Relaxed point defects in Li2LaCoH8 (P-3m1)

Each is one defect in a periodic cell, named by the atoms that it adds and removes. Nearby atoms may have rearranged, and its site needn't be the most stable one. Unless it was free, the lattice is the bulk crystal's, which may come from another functional.

Li in place of one H atom (Co9H71La9Li19, charge +3, atomic moments summing to 0.9 μB), loosely relaxed in r2SCAN:
108
Lattice="6.607 -3.8146 -6.1387 0 7.6292 -6.1387 6.607 3.8146 6.1387" pbc="T T T"
H 5.486 4.388 -10.11
H 7.616 4.463 -10.108
H 6.627 2.586 -10.001
Co 6.572 3.857 -9.175
Li 6.608 1.237 -8.592
Li 4.318 4.925 -8.509
Li 8.835 5.089 -8.544
H 5.531 3.229 -8.254
H 7.651 3.269 -8.274
H 6.571 5.109 -8.297
Li 6.609 -1.264 -7.226
H 4.415 5.109 -6.497
H 8.768 5.113 -6.497
H 6.597 0.505 -6.432
La 10.994 3.817 -6.143
La 6.61 3.917 -6.104
La 8.736 7.577 -6.107
La 4.479 7.577 -6.005
H 4.417 2.544 -5.754
H 8.779 2.563 -5.766
H 10.975 6.384 -5.76
H 2.223 6.398 -5.744
H 6.59 6.365 -5.721
H 4.078 -1.182 -4.068
H 8.884 -1.194 -3.952
H 5.502 0.408 -4.032
H 7.825 0.648 -3.955
H 2.222 2.582 -3.97
H 6.588 2.575 -3.994
H 10.994 2.606 -3.975
H 1.156 4.441 -3.963
H 3.275 4.436 -3.973
H 5.528 4.43 -3.954
H 7.657 4.422 -3.951
H 12.062 4.449 -3.982
H 9.94 4.451 -3.985
H 8.772 6.377 -3.954
H 3.335 8.235 -3.956
H 7.707 8.215 -3.95
H 9.839 8.212 -3.97
H 9.951 0.642 -3.888
H 4.401 6.379 -3.931
H 5.478 8.242 -3.928
H 3.471 0.753 -3.777
Li 4.429 2.644 -3.732
Li 8.8 2.567 -3.698
Li 2.211 6.372 -3.662
Li 10.966 6.366 -3.7
Li 6.791 -1.276 -3.645
Li 6.599 6.344 -3.628
Co 4.461 -0.111 -3.056
Co 2.227 3.819 -3.074
Co 6.591 3.793 -3.07
Co 10.99 3.842 -3.085
Co 4.399 7.623 -3.052
Co 8.779 7.607 -3.06
Co 8.864 0.023 -3.029
Li 11.068 1.291 -2.451
Li 8.747 5.1 -2.472
Li 2.101 1.324 -2.414
Li 6.714 1.332 -2.424
Li 4.431 5.098 -2.441
Li 6.597 8.853 -2.437
H 7.786 -0.607 -2.159
H 4.357 1.15 -2.243
H 1.178 3.229 -2.165
H 3.299 3.204 -2.179
H 5.537 3.152 -2.171
H 7.664 3.189 -2.176
H 9.898 3.244 -2.211
H 12.027 3.231 -2.169
H 6.583 5.013 -2.163
H 2.237 5.056 -2.185
H 10.988 5.086 -2.208
H 3.33 7.022 -2.153
H 7.722 6.998 -2.152
H 9.841 6.986 -2.162
H 8.787 8.835 -2.162
H 4.396 8.852 -2.156
H 3.442 -0.711 -2.1
H 9.91 -0.598 -2.112
H 5.62 -0.298 -2.103
H 8.862 1.242 -2.115
H 5.451 7.009 -2.144
H 6.599 1.233 -0.359
H 4.478 5.113 -0.395
H 8.718 5.124 -0.413
H 6.602 8.821 -0.391
H 1.521 1.671 -0.275
H 11.688 1.682 -0.291
La 10.751 3.971 -0.051
La 6.606 3.806 -0.012
La 8.777 7.623 0
La 6.588 11.17 0.045
La 2.444 3.971 0.05
H 4.395 2.502 0.367
H 8.811 2.525 0.371
H 6.603 6.357 0.374
H 6.621 2.563 2.17
H 5.578 4.41 2.171
H 7.722 4.392 2.161
Li 6.603 6.358 2.307
Li 8.72 2.447 2.437
Li 4.423 2.53 2.474
Co 6.644 3.784 3.063
H 5.579 3.158 3.948
H 7.703 3.165 3.97
H 6.624 4.993 3.97

Li in place of one La atom (Co9H72La8Li19, charge -2), loosely relaxed in r2SCAN:
108
Lattice="6.607 -3.8146 -6.1387 0 7.6292 -6.1387 6.607 3.8146 6.1387" pbc="T T T"
H 6.606 2.636 -10.106
H 5.588 4.405 -10.1
H 7.623 4.404 -10.096
Co 6.605 3.813 -9.167
Li 6.611 1.312 -8.585
Li 4.444 5.07 -8.585
Li 8.772 5.066 -8.586
H 5.518 3.183 -8.281
H 7.695 3.184 -8.286
H 6.607 5.069 -8.286
H 6.605 1.327 -6.551
H 4.442 5.064 -6.541
H 8.801 5.081 -6.527
La 6.609 3.811 -6.169
La 4.429 -0.019 -6.14
La 8.793 -0.019 -6.142
La 2.208 3.843 -6.138
H 10.924 6.291 -5.796
H 6.605 -0.977 -5.731
H 4.401 2.551 -5.74
H 8.813 2.56 -5.738
H 2.417 6.225 -5.748
H 6.615 6.352 -5.743
H 4.399 -1.231 -3.972
H 8.81 -1.23 -3.968
H 3.332 0.616 -3.961
H 5.46 0.615 -3.966
H 7.75 0.614 -3.967
H 9.874 0.616 -3.962
H 2.198 2.579 -3.964
H 6.606 2.584 -3.956
H 11.011 2.583 -3.966
H 1.135 4.429 -3.974
H 3.263 4.424 -3.967
H 5.543 4.425 -3.958
H 7.669 4.426 -3.957
H 9.952 4.432 -3.974
H 12.078 4.431 -3.976
H 4.405 6.401 -3.968
H 8.817 6.401 -3.973
H 3.338 8.241 -3.967
H 5.467 8.242 -3.963
H 7.749 8.242 -3.969
H 9.879 8.242 -3.972
Li 6.608 -1.372 -3.82
Li 2.117 6.411 -3.812
Li 11.093 6.406 -3.777
Li 4.388 2.534 -3.71
Li 8.817 2.538 -3.715
Li 6.608 6.361 -3.722
Co 4.4 -0.003 -3.073
Co 8.809 -0.001 -3.072
Co 2.197 3.813 -3.076
Co 6.606 3.813 -3.062
Co 11.014 3.818 -3.079
Co 4.402 7.626 -3.072
Co 8.815 7.628 -3.077
Li 11.065 1.242 -2.358
Li 6.605 1.252 -2.43
Li 4.388 5.089 -2.43
Li 8.823 5.091 -2.424
Li 6.61 8.938 -2.396
Li 2.126 1.226 -2.316
H 3.34 -0.621 -2.174
H 5.471 -0.617 -2.189
H 7.738 -0.614 -2.186
H 9.867 -0.622 -2.173
H 4.404 1.223 -2.178
H 8.808 1.227 -2.179
H 1.132 3.202 -2.178
H 3.257 3.202 -2.18
H 5.543 3.2 -2.164
H 7.671 3.2 -2.167
H 9.953 3.208 -2.181
H 12.079 3.206 -2.182
H 2.202 5.045 -2.19
H 6.607 5.044 -2.171
H 11.011 5.047 -2.188
H 3.338 7.002 -2.187
H 5.466 7.011 -2.178
H 7.753 7.015 -2.18
H 9.876 7.01 -2.185
H 4.393 8.852 -2.173
H 8.819 8.857 -2.182
H 6.622 1.28 -0.397
H 2.454 1.416 -0.408
H 10.827 1.355 -0.405
H 4.419 5.095 -0.401
H 8.802 5.085 -0.399
H 6.58 8.773 -0.411
Li 6.187 10.95 -0.253
La 4.384 0.002 -0.002
La 8.819 0.009 -0.007
La 6.61 3.821 0.036
La 4.411 7.627 -0.007
H 4.457 2.572 0.407
H 8.776 2.562 0.402
H 6.608 6.338 0.401
H 6.607 2.561 2.164
H 5.526 4.44 2.174
H 7.68 4.433 2.202
Li 4.42 2.553 2.43
Li 8.78 2.564 2.448
Li 6.608 6.319 2.454
Co 6.592 3.8 3.07
H 5.536 3.191 3.957
H 7.609 3.201 4.005
H 6.587 4.975 4.009

Li in place of one Co atom (Co8H72La9Li19, charge -2), relaxed in r2SCAN:
108
Lattice="6.607 -3.8146 -6.1387 0 7.6292 -6.1387 6.607 3.8146 6.1387" pbc="T T T"
La 6.609 3.813 -12.195
H 6.611 2.464 -10.351
H 5.435 4.481 -10.353
H 7.774 4.489 -10.355
Li 6.607 3.814 -9.208
Li 6.607 1.361 -8.582
Li 4.484 5.039 -8.582
Li 8.73 5.04 -8.582
H 5.437 3.146 -8.061
H 7.777 3.145 -8.063
H 6.606 5.166 -8.065
H 6.607 1.228 -6.492
H 4.366 5.108 -6.486
H 8.847 5.107 -6.486
La 6.606 3.814 -6.22
La 4.424 -0.002 -6.139
La 8.79 0.002 -6.138
La 2.212 3.829 -6.139
La 11.002 3.831 -6.141
La 4.395 7.613 -6.141
La 8.818 7.61 -6.141
H 6.606 -1.229 -5.788
H 2.241 6.335 -5.792
H 10.974 6.335 -5.792
H 4.375 2.524 -5.7
H 8.838 2.527 -5.7
H 6.606 6.392 -5.697
H 4.403 -1.216 -3.956
H 8.811 -1.215 -3.956
H 3.339 0.622 -3.979
H 5.468 0.617 -3.965
H 7.745 0.617 -3.965
H 9.874 0.623 -3.978
H 2.206 2.58 -3.978
H 11.006 2.582 -3.979
H 1.15 4.421 -3.955
H 3.265 4.429 -3.964
H 9.95 4.432 -3.964
H 12.065 4.421 -3.955
H 4.405 6.4 -3.966
H 8.811 6.401 -3.965
H 3.354 8.239 -3.957
H 5.471 8.244 -3.98
H 7.74 8.242 -3.979
H 9.856 8.243 -3.956
H 6.607 2.6 -3.923
H 5.555 4.421 -3.927
H 7.658 4.422 -3.927
Li 6.608 -1.361 -3.697
Li 4.418 2.551 -3.713
Li 8.795 2.551 -3.713
Li 6.606 6.342 -3.716
Li 2.123 6.403 -3.698
Li 11.089 6.404 -3.698
Co 4.399 0.011 -3.071
Co 8.815 0.011 -3.071
Co 2.208 3.803 -3.07
Co 11.006 3.804 -3.07
Co 4.416 7.629 -3.071
Co 8.797 7.63 -3.07
Co 6.607 3.816 -3.023
Li 2.188 1.263 -2.427
Li 6.607 1.267 -2.425
Li 11.025 1.263 -2.427
Li 4.401 5.088 -2.427
Li 8.812 5.088 -2.427
Li 6.606 8.915 -2.425
H 3.34 -0.613 -2.177
H 5.456 -0.608 -2.186
H 7.758 -0.61 -2.186
H 9.874 -0.612 -2.177
H 4.402 1.234 -2.162
H 8.811 1.234 -2.162
H 1.139 3.195 -2.176
H 3.267 3.193 -2.162
H 9.945 3.195 -2.162
H 12.074 3.195 -2.176
H 2.201 5.03 -2.185
H 11.014 5.03 -2.185
H 3.355 7.017 -2.185
H 5.471 7.014 -2.162
H 7.742 7.011 -2.162
H 9.859 7.021 -2.184
H 4.405 8.857 -2.176
H 8.804 8.858 -2.175
H 5.53 3.196 -2.141
H 7.684 3.197 -2.141
H 6.607 5.06 -2.142
H 2.232 1.29 -0.44
H 6.607 1.27 -0.39
H 10.982 1.288 -0.44
H 4.404 5.087 -0.387
H 8.81 5.087 -0.386
H 6.607 8.865 -0.443
La 6.606 3.813 0.002
H 4.403 2.542 0.384
H 8.809 2.541 0.384
H 6.606 6.358 0.388
H 6.606 2.569 2.141
H 5.529 4.432 2.139
H 7.683 4.433 2.139
Li 4.401 2.541 2.425
Li 8.812 2.541 2.425
Li 6.606 6.361 2.424
Co 6.606 3.813 3.022
H 5.556 3.207 3.925
H 7.658 3.208 3.925
H 6.607 5.029 3.921

Li in place of one Co atom (Co8H72La9Li19, charge -1, atomic moments summing to 0.6 μB), loosely relaxed in r2SCAN:
108
Lattice="6.607 -3.8146 -6.1387 0 7.6292 -6.1387 6.607 3.8146 6.1387" pbc="T T T"
La 6.601 3.813 -12.254
H 5.429 4.415 -10.395
H 6.706 2.486 -10.258
H 7.813 4.331 -10.326
Li 6.606 3.814 -9.209
Li 4.431 5.058 -8.593
Li 6.63 1.281 -8.532
Li 8.791 5.036 -8.547
H 6.511 5.143 -8.16
H 5.398 3.302 -8.091
H 7.782 3.213 -8.023
H 6.599 1.246 -6.519
H 4.376 5.112 -6.465
H 8.828 5.114 -6.491
La 6.611 3.817 -6.161
La 4.407 -0.002 -6.141
La 8.807 0.003 -6.136
La 2.218 3.832 -6.138
La 11.002 3.817 -6.138
La 4.391 7.615 -6.14
La 8.818 7.623 -6.14
H 6.614 -1.246 -5.76
H 2.231 6.333 -5.815
H 10.992 6.328 -5.789
H 4.386 2.528 -5.717
H 8.83 2.53 -5.685
H 6.606 6.385 -5.734
H 4.395 -1.22 -3.965
H 8.795 -1.241 -3.958
H 3.344 0.628 -3.967
H 5.468 0.612 -3.967
H 7.737 0.603 -3.964
H 9.864 0.611 -3.965
H 2.198 2.587 -3.975
H 11.018 2.596 -3.968
H 1.143 4.435 -3.957
H 3.27 4.428 -3.96
H 9.953 4.443 -3.962
H 12.077 4.453 -3.959
H 4.408 6.4 -3.967
H 8.81 6.405 -3.971
H 5.468 8.247 -3.976
H 7.734 8.24 -3.971
H 3.353 8.25 -3.958
H 9.847 8.258 -3.963
H 6.61 2.593 -3.935
H 5.547 4.423 -3.927
H 7.668 4.422 -3.932
Li 6.584 -1.282 -3.747
Li 4.411 2.548 -3.711
Li 8.801 2.549 -3.705
Li 2.174 6.385 -3.686
Li 6.606 6.355 -3.713
Li 11.028 6.409 -3.732
Co 4.402 0.002 -3.071
Co 8.802 -0.011 -3.07
Co 2.205 3.811 -3.07
Co 11.019 3.826 -3.071
Co 4.414 7.628 -3.07
Co 8.799 7.631 -3.071
Co 6.607 3.815 -3.038
Li 2.195 1.266 -2.43
Li 6.605 1.268 -2.42
Li 11.019 1.266 -2.436
Li 4.407 5.085 -2.424
Li 8.811 5.091 -2.424
Li 6.607 8.903 -2.427
H 3.336 -0.615 -2.18
H 5.463 -0.622 -2.183
H 7.744 -0.64 -2.181
H 9.868 -0.626 -2.178
H 4.409 1.227 -2.165
H 8.8 1.219 -2.172
H 1.139 3.201 -2.173
H 3.263 3.186 -2.173
H 9.955 3.206 -2.175
H 12.083 3.211 -2.176
H 2.211 5.033 -2.176
H 11.028 5.056 -2.182
H 3.364 7 -2.178
H 5.478 7.018 -2.17
H 7.745 7.01 -2.164
H 9.859 7.009 -2.183
H 4.403 8.853 -2.169
H 8.804 8.858 -2.174
H 5.535 3.2 -2.148
H 7.681 3.199 -2.149
H 6.606 5.053 -2.149
H 10.99 1.284 -0.455
H 2.22 1.286 -0.423
H 6.611 1.271 -0.387
H 4.4 5.083 -0.384
H 8.816 5.083 -0.387
H 6.607 8.873 -0.407
La 6.608 3.814 -0.001
H 4.397 2.547 0.385
H 8.814 2.544 0.382
H 6.603 6.358 0.384
H 6.607 2.576 2.147
H 5.532 4.43 2.146
H 7.679 4.429 2.147
Li 4.402 2.538 2.423
Li 8.806 2.543 2.422
Li 6.608 6.36 2.418
Co 6.605 3.814 3.036
H 5.545 3.207 3.931
H 7.666 3.206 3.925
H 6.603 5.035 3.933

La in place of one H atom (Co9H71La10Li18, charge +2), relaxed in r2SCAN:
108
Lattice="6.607 -3.8146 -6.1387 0 7.6292 -6.1387 6.607 3.8146 6.1387" pbc="T T T"
H 7.811 3.961 -10.168
H 6.203 2.678 -10.104
H 5.866 4.859 -10.01
Co 6.652 3.81 -9.207
Li 6.554 1.185 -8.559
Li 4.07 4.921 -8.629
H 7.445 2.82 -8.394
Li 9.064 4.923 -8.371
H 5.465 3.56 -8.292
H 7.307 4.712 -8.207
H 4.542 5.288 -6.733
H 6.616 1.277 -6.479
H 8.864 5.059 -6.441
La 8.835 0.134 -6.179
La 13.111 7.54 -6.178
La 4.393 0.004 -6.061
La 6.647 3.697 -6.081
La 11.045 3.793 -6.071
La 8.935 7.643 -6.083
H 6.644 -1.297 -5.852
H 4.407 2.598 -5.764
H 6.555 6.39 -5.772
H 8.805 2.566 -5.735
H 2.164 6.334 -5.739
H 10.994 6.354 -5.722
Li 7.683 -1.893 -4.438
H 3.21 0.662 -4.095
H 9.297 -1.114 -4.046
H 9.594 0.922 -3.975
H 2.154 2.604 -3.954
H 6.642 2.64 -3.975
H 3.258 4.404 -3.986
H 1.122 4.454 -3.959
H 5.546 4.48 -3.998
H 7.666 4.503 -3.97
H 8.755 6.369 -3.972
H 7.708 8.215 -4
H 9.846 8.196 -3.98
H 4.368 -1.23 -3.885
H 7.536 0.096 -3.891
H 5.43 0.681 -3.889
H 11.012 2.591 -3.926
H 9.937 4.433 -3.926
H 12.07 4.427 -3.925
H 4.378 6.413 -3.931
H 5.448 8.25 -3.931
H 3.304 8.273 -3.842
Li 4.32 2.559 -3.737
Li 8.837 2.64 -3.657
Li 2.225 6.245 -3.686
Li 10.943 6.283 -3.658
Li 6.58 6.378 -3.748
Co 8.837 -0.04 -3.085
Co 2.187 3.828 -3.065
Co 6.604 3.884 -3.085
Co 8.756 7.6 -3.088
Co 4.312 0.055 -3.038
Co 11.007 3.816 -3.028
Co 4.403 7.628 -3.016
Li 2.153 1.296 -2.522
Li 6.565 1.663 -2.483
Li 11.062 1.357 -2.426
Li 4.417 5.09 -2.427
Li 8.806 5.088 -2.392
Li 6.611 8.885 -2.425
H 10.087 -0.219 -2.265
H 8.431 1.102 -2.165
H 1.129 3.228 -2.151
H 3.243 3.197 -2.171
H 5.519 3.294 -2.187
H 7.67 3.301 -2.167
H 2.237 5.063 -2.178
H 6.588 5.103 -2.193
H 5.477 7.003 -2.154
H 7.694 7 -2.196
H 9.795 6.97 -2.168
H 8.725 8.832 -2.188
H 8.395 -1.068 -2.089
H 3.275 -0.574 -2.111
H 4.318 1.264 -2.106
H 9.952 3.188 -2.121
H 12.069 3.203 -2.138
H 11.021 5.042 -2.119
H 3.367 6.978 -2.105
H 4.451 8.849 -2.104
La 6.169 -0.995 -1.963
H 6.492 1.071 -0.592
H 4.422 5.121 -0.372
H 8.775 5.105 -0.401
H 6.584 8.864 -0.376
H 11.01 1.253 -0.345
H 2.06 1.349 -0.037
La 6.615 3.89 0.023
La 8.743 7.582 0.019
La 4.152 0.138 0.17
H 8.767 2.511 0.368
H 4.41 2.581 0.397
H 6.624 6.345 0.416
H 6.621 2.602 2.164
H 5.514 4.431 2.181
H 7.633 4.453 2.188
Li 8.755 2.606 2.405
Li 4.516 2.576 2.458
Li 6.596 6.365 2.47
Co 6.586 3.822 3.079
H 5.535 3.173 3.967
H 7.661 3.222 3.975
H 6.581 5.042 3.989

La in place of one H atom (Co9H71La10Li18, charge +4), loosely relaxed in r2SCAN:
108
Lattice="6.607 -3.8146 -6.1387 0 7.6292 -6.1387 6.607 3.8146 6.1387" pbc="T T T"
H 5.548 4.405 -10.251
H 7.657 4.424 -10.253
H 6.618 2.524 -10.047
Co 6.608 3.825 -9.29
Li 6.609 1.294 -8.571
Li 4.36 5.057 -8.596
Li 8.859 5.057 -8.595
H 5.557 3.232 -8.369
H 7.668 3.247 -8.369
H 6.597 4.985 -8.307
H 4.437 5.102 -6.526
H 8.78 5.103 -6.527
H 6.612 0.957 -6.422
La 6.6 -1.263 -6.099
La 6.609 3.895 -6.131
La 4.478 7.585 -6.135
La 8.734 7.587 -6.133
H 6.608 6.357 -5.781
H 4.312 2.605 -5.745
H 8.904 2.605 -5.746
H 2.212 6.253 -5.748
H 11.005 6.251 -5.748
H 4.396 -1.216 -4.119
H 8.804 -1.212 -4.12
H 5.455 0.61 -4.12
H 7.774 0.63 -4.116
H 6.607 2.592 -3.994
H 5.539 4.425 -3.996
H 7.677 4.425 -3.997
H 4.4 6.397 -3.997
H 8.817 6.397 -3.996
H 3.349 8.24 -3.994
H 5.469 8.248 -3.996
H 7.747 8.247 -3.994
H 9.867 8.24 -3.992
H 3.292 0.646 -3.914
H 9.935 0.633 -3.913
H 2.162 2.589 -3.885
H 11.051 2.589 -3.886
H 1.125 4.395 -3.887
H 3.214 4.396 -3.928
H 10.005 4.4 -3.929
H 12.094 4.392 -3.888
Li 4.432 2.582 -3.688
Li 8.785 2.583 -3.689
Li 2.253 6.363 -3.687
Li 6.608 6.357 -3.711
Li 10.964 6.363 -3.688
Li 6.611 -1.276 -3.178
Co 4.417 -0.007 -3.157
Co 8.801 -0.005 -3.155
Co 6.608 3.819 -3.091
Co 4.411 7.625 -3.09
Co 8.806 7.625 -3.089
Co 2.208 3.817 -2.98
Co 11.009 3.818 -2.981
Li 6.61 1.324 -2.458
Li 4.506 5.14 -2.538
Li 8.71 5.14 -2.54
Li 6.608 8.784 -2.536
Li 2.227 1.261 -2.43
Li 10.992 1.262 -2.429
H 3.384 -0.628 -2.233
H 5.42 -0.59 -2.175
H 7.789 -0.571 -2.173
H 9.827 -0.639 -2.232
H 4.442 1.199 -2.233
H 8.792 1.201 -2.231
H 3.352 3.221 -2.176
H 5.555 3.211 -2.175
H 7.661 3.211 -2.175
H 9.864 3.225 -2.177
H 6.609 5.047 -2.193
H 2.27 5.108 -2.179
H 10.952 5.108 -2.179
H 3.358 7.016 -2.174
H 5.473 7.009 -2.193
H 7.743 7.008 -2.192
H 9.86 7.016 -2.172
H 4.412 8.842 -2.174
H 8.805 8.842 -2.174
H 1.19 3.234 -1.91
H 12.025 3.229 -1.912
H 4.618 5.191 -0.454
H 8.599 5.192 -0.456
H 6.608 8.662 -0.462
H 6.607 1.226 -0.39
H 1.935 1.455 -0.274
H 11.28 1.45 -0.273
La 6.605 3.827 -0.007
La 2.738 4.125 -0.021
La 10.495 4.115 -0.02
La 4.422 7.621 -0.01
La 8.793 7.625 -0.01
La 6.61 10.834 -0.013
H 4.498 2.593 0.39
H 8.716 2.595 0.39
H 6.609 6.349 0.412
H 6.612 2.648 2.22
H 5.569 4.458 2.262
H 7.647 4.462 2.261
Li 6.608 6.355 2.4
Li 4.425 2.501 2.452
Li 8.792 2.5 2.451
Co 6.609 3.808 3.168
H 5.523 3.109 3.969
H 7.699 3.114 3.969
H 6.606 4.984 4.234

La in place of one H atom (Co9H71La10Li18, charge +3, atomic moments summing to 0.8 μB), loosely relaxed in r2SCAN:
108
Lattice="6.607 -3.8146 -6.1387 0 7.6292 -6.1387 6.607 3.8146 6.1387" pbc="T T T"
H 7.801 3.92 -10.156
H 6.214 2.663 -10.075
H 5.832 4.806 -10.019
Co 6.649 3.798 -9.188
Li 6.556 1.179 -8.553
Li 4.057 4.843 -8.571
H 7.454 2.816 -8.387
H 5.469 3.513 -8.283
Li 9.081 4.912 -8.339
H 7.305 4.713 -8.185
H 4.599 5.364 -6.812
H 6.609 1.265 -6.482
H 8.896 5.034 -6.44
La 8.836 0.156 -6.181
La 13.09 7.527 -6.178
La 6.653 3.711 -6.068
La 11.046 3.802 -6.067
La 8.926 7.637 -6.071
H 6.651 6.33 -5.972
H 6.663 -1.308 -5.753
H 4.401 2.611 -5.766
H 8.802 2.559 -5.714
H 2.179 6.326 -5.741
H 10.994 6.364 -5.71
Li 7.875 -2 -4.506
H 3.185 0.685 -4.069
H 9.329 -1.087 -4.027
H 6.641 2.641 -3.958
H 3.25 4.409 -3.979
H 5.546 4.49 -3.996
H 7.666 4.509 -3.967
H 8.742 6.365 -3.971
H 7.695 8.211 -3.999
H 9.842 8.192 -3.965
H 4.258 -1.199 -3.913
H 7.57 0.152 -3.901
H 5.356 0.747 -3.915
H 9.612 0.917 -3.939
H 2.16 2.596 -3.944
H 11.012 2.594 -3.925
H 1.113 4.442 -3.949
H 9.938 4.434 -3.923
H 12.068 4.428 -3.923
H 4.385 6.407 -3.942
H 5.453 8.253 -3.941
H 3.293 8.275 -3.848
Li 4.34 2.618 -3.736
Li 8.838 2.655 -3.661
Li 2.237 6.234 -3.689
Li 10.929 6.274 -3.664
Li 6.587 6.37 -3.741
Co 8.846 -0.033 -3.06
Co 4.241 0.096 -3.072
Co 2.186 3.825 -3.056
Co 6.602 3.894 -3.08
Co 8.742 7.595 -3.084
Co 11.006 3.818 -3.025
Co 4.405 7.628 -3.03
Li 2.102 1.328 -2.459
Li 11.068 1.361 -2.415
Li 6.626 1.704 -2.423
Li 4.419 5.098 -2.417
Li 8.796 5.094 -2.391
Li 6.605 8.881 -2.416
La 6.175 -1.013 -2.21
H 10.094 -0.226 -2.248
H 8.475 1.125 -2.154
H 3.25 3.211 -2.158
H 5.521 3.303 -2.177
H 7.676 3.325 -2.157
H 2.224 5.065 -2.179
H 6.582 5.115 -2.189
H 9.771 6.949 -2.161
H 5.476 7.008 -2.165
H 7.676 7 -2.193
H 8.716 8.826 -2.18
H 8.389 -1.069 -2.063
H 3.234 -0.538 -2.124
H 4.273 1.286 -2.124
H 1.131 3.223 -2.137
H 9.945 3.189 -2.127
H 12.071 3.203 -2.135
H 11.016 5.05 -2.126
H 3.377 6.973 -2.113
H 4.456 8.845 -2.114
H 6.462 0.968 -0.668
H 4.417 5.131 -0.365
H 8.783 5.101 -0.38
H 6.577 8.866 -0.368
H 11.015 1.271 -0.349
H 2.092 1.333 -0.044
La 10.982 3.827 0.022
La 6.607 3.923 0.034
La 8.714 7.572 0.028
La 4.172 0.139 0.181
H 8.751 2.512 0.371
H 4.425 2.576 0.395
H 6.624 6.345 0.424
H 6.618 2.609 2.167
H 5.518 4.442 2.194
H 7.64 4.46 2.198
Li 8.717 2.562 2.405
Li 4.532 2.572 2.455
Li 6.591 6.367 2.476
Co 6.59 3.824 3.088
H 5.535 3.172 3.965
H 7.655 3.211 3.985
H 6.583 5.041 4.004

La in place of one Li atom (Co9H72La10Li17, charge +2), loosely relaxed in r2SCAN:
108
Lattice="6.607 -3.8146 -6.1387 0 7.6292 -6.1387 6.607 3.8146 6.1387" pbc="T T T"
H 5.483 4.228 -10.096
H 7.733 4.234 -10.091
H 6.613 2.495 -10.031
Co 6.607 3.727 -9.18
Li 6.608 1.194 -8.533
Li 4.275 5.008 -8.447
Li 8.938 5.009 -8.449
H 5.572 3.1 -8.282
H 7.645 3.105 -8.28
H 6.602 4.977 -8.265
H 4.397 5.083 -6.508
H 8.819 5.084 -6.508
H 6.63 -1.261 -6.313
H 6.608 1.213 -6.345
La 6.609 3.813 -6.091
La 4.399 7.633 -6.094
La 8.814 7.632 -6.093
H 4.367 2.544 -5.765
H 8.847 2.544 -5.765
H 2.184 6.325 -5.763
H 11.034 6.327 -5.766
H 6.609 6.352 -5.751
La 6.602 -1.27 -4.037
H 4.195 -1.178 -3.956
H 9.011 -1.179 -3.956
H 5.324 0.769 -3.953
H 7.885 0.767 -3.951
H 2.19 2.587 -3.968
H 6.608 2.582 -3.952
H 11.024 2.587 -3.968
H 1.134 4.42 -3.97
H 3.263 4.428 -3.998
H 5.543 4.432 -3.963
H 7.671 4.433 -3.964
H 9.951 4.427 -3.998
H 12.08 4.419 -3.969
H 4.407 6.398 -3.964
H 8.809 6.398 -3.964
H 3.338 8.245 -3.952
H 5.472 8.241 -3.965
H 7.742 8.24 -3.965
H 9.876 8.246 -3.952
H 3.261 0.667 -3.892
H 9.948 0.667 -3.891
Li 4.388 2.596 -3.723
Li 8.827 2.595 -3.725
Li 2.238 6.319 -3.724
Li 10.978 6.319 -3.725
Li 6.607 6.357 -3.714
Co 2.211 3.821 -3.084
Co 6.607 3.819 -3.067
Co 11.003 3.821 -3.083
Co 4.409 7.627 -3.068
Co 8.806 7.627 -3.068
Co 4.324 0.048 -3.04
Co 8.886 0.046 -3.039
Li 4.445 5.109 -2.468
Li 8.769 5.109 -2.47
Li 6.607 8.852 -2.472
Li 2.135 1.31 -2.393
Li 11.081 1.311 -2.396
Li 6.613 1.423 -2.309
H 1.16 3.214 -2.165
H 3.296 3.206 -2.214
H 5.539 3.211 -2.168
H 7.677 3.213 -2.168
H 9.918 3.205 -2.213
H 12.054 3.215 -2.163
H 2.221 5.069 -2.214
H 6.607 5.052 -2.181
H 10.993 5.069 -2.214
H 3.349 7.004 -2.169
H 5.475 7.009 -2.181
H 7.741 7.007 -2.18
H 9.866 7.005 -2.168
H 4.419 8.856 -2.169
H 8.795 8.856 -2.168
H 5.402 -0.584 -2.126
H 7.805 -0.585 -2.126
H 3.261 -0.533 -2.142
H 9.948 -0.537 -2.143
H 4.303 1.258 -2.141
H 8.905 1.257 -2.14
H 6.609 1.275 -0.371
H 4.434 5.101 -0.44
H 8.783 5.098 -0.44
H 6.609 8.869 -0.444
H 2.156 1.296 -0.224
H 11.076 1.307 -0.204
La 2.368 3.91 -0.111
La 10.854 3.909 -0.106
La 6.612 11.258 -0.107
La 6.6 3.834 -0.002
La 4.422 7.614 -0.002
La 8.794 7.616 0.001
H 4.422 2.577 0.378
H 8.792 2.578 0.377
H 6.608 6.359 0.385
H 6.606 2.59 2.141
H 5.549 4.439 2.17
H 7.662 4.439 2.17
Li 4.457 2.533 2.414
Li 8.756 2.533 2.414
Li 6.607 6.359 2.417
Co 6.606 3.804 3.055
H 5.532 3.171 3.926
H 7.682 3.17 3.923
H 6.608 5.018 3.974
